Relaxed structures from a DFT study of a free-standing (001) film of 6 cation layers cut from polar orthorhombic (Pca21) Hf0.5Zr0.5O2; polar axis c, Hf and Zr in alternate planes, with 1 × (O²⁻ added on the positive face and O²⁻ taken off on the negative face) per 26 Å² cell, faces named by its polarization as cut

They can include metastable forms, forms that only their symmetry keeps from distorting, and reference structures, such as a clean host or a free molecule. Many lattices were held, and may come from another functional. Learned potentials proposed many of the starting structures, and made any amorphous part.

A film (6 Hf, 24 O and 6 Zr atoms), relaxed in r2SCAN+rVV10:
36
Lattice="5.0381 0 0 -0.0016 5.2489 0 0 0 29.1" pbc="T T F"
O 2.446 1.012 7.024
O 0.275 3.526 7.713
Zr 3.645 2.315 8.021
Hf 1.387 5.129 8.307
O 4.781 0.9 8.777
O 2.82 3.889 9.169
O 2.445 1.345 9.537
O 0.724 4.668 10.599
Zr 1.603 2.813 10.738
Hf 3.966 0.322 10.755
O 4.757 2.187 11.065
O 2.947 3.997 11.92
O 2.463 1.371 11.99
O 4.748 0.524 12.922
Hf 1.606 5.119 13.133
Zr 3.918 2.414 13.263
O 0.699 3.292 13.424
O 2.335 1.253 14.466
O 2.853 3.998 14.582
O 4.607 1.886 15.284
Zr 1.341 2.834 15.572
Hf 3.542 0.257 15.951
O 0.276 4.501 16.14
O 2.014 1.409 16.976
O 2.515 3.964 17.233
O 4.319 0.898 17.836
Hf 0.965 5.069 18.169
Zr 3.175 2.435 18.567
O 4.898 3.524 18.862
O 1.71 1.223 19.511
O 2.113 3.964 19.982
O 4.062 1.636 20.407
Zr 0.547 2.844 20.909
Hf 2.846 0.299 21.125
O 4.428 4.301 21.657
O 1.656 1.578 22.076

A film (6 Hf, 24 O and 6 Zr atoms), relaxed in r2SCAN+rVV10:
36
Lattice="5.0381 0 0 -0.0016 5.2489 0 0 0 29.3" pbc="T T F"
O 1.498 1.077 7.021
O 4.305 3.648 7.393
Zr 2.708 2.389 7.917
Hf 0.389 5.088 8.207
O 3.912 1.055 8.683
O 1.953 3.969 9.099
O 1.552 1.406 9.591
O 4.694 4.372 10.151
Hf 3.011 0.246 10.516
Zr 0.805 2.876 10.885
O 4.189 1.72 11.255
O 2.37 3.989 11.846
O 1.89 1.255 12.172
O 0.087 3.523 12.824
Zr 3.428 2.395 13.142
Hf 1.238 5.034 13.539
O 4.583 0.884 13.86
O 2.773 3.915 14.507
O 2.282 1.343 14.794
O 0.472 4.374 15.441
Hf 3.817 0.224 15.762
Zr 1.628 2.862 16.159
O 4.968 1.734 16.476
O 3.165 4.003 17.128
O 2.685 1.269 17.455
O 0.866 3.537 18.046
Zr 4.252 2.381 18.415
Hf 2.044 5.011 18.784
O 0.361 0.885 19.15
O 3.502 3.85 19.709
O 3.1 1.287 20.202
O 1.142 4.201 20.617
Hf 4.664 0.167 21.094
Zr 2.344 2.866 21.383
O 0.747 1.608 21.908
O 3.554 4.178 22.279

A film (6 Hf, 24 O and 6 Zr atoms), relaxed in r2SCAN+rVV10:
36
Lattice="5.0381 0 0 -0.0016 5.2489 0 0 0 29.3" pbc="T T F"
O 3.528 3.706 7.008
O 0.783 0.989 7.365
Hf 2.33 4.979 7.95
Zr 4.652 2.417 8.142
O 1.097 3.662 8.677
O 3.089 1.3 9.084
O 3.454 4.034 9.592
O 0.333 1.691 10.128
Zr 1.995 2.846 10.515
Hf 4.219 0.224 10.889
O 0.818 4.319 11.269
O 2.664 1.315 11.838
O 3.136 3.89 12.175
O 4.969 0.894 12.798
Hf 1.619 5.017 13.134
Zr 3.805 2.394 13.529
O 0.452 3.525 13.861
O 2.255 1.262 14.502
O 2.745 3.996 14.799
O 4.549 1.732 15.438
Zr 1.193 2.864 15.771
Hf 3.382 0.241 16.166
O 0.031 4.364 16.504
O 1.866 1.37 17.125
O 2.339 3.945 17.462
O 4.187 0.944 18.03
Hf 0.786 5.038 18.412
Zr 3.012 2.416 18.784
O 4.67 3.574 19.175
O 1.552 1.229 19.708
O 1.914 3.964 20.217
O 3.907 1.6 20.623
Zr 0.35 2.847 21.159
Hf 2.672 0.284 21.351
O 4.218 4.274 21.937
O 1.474 1.556 22.292
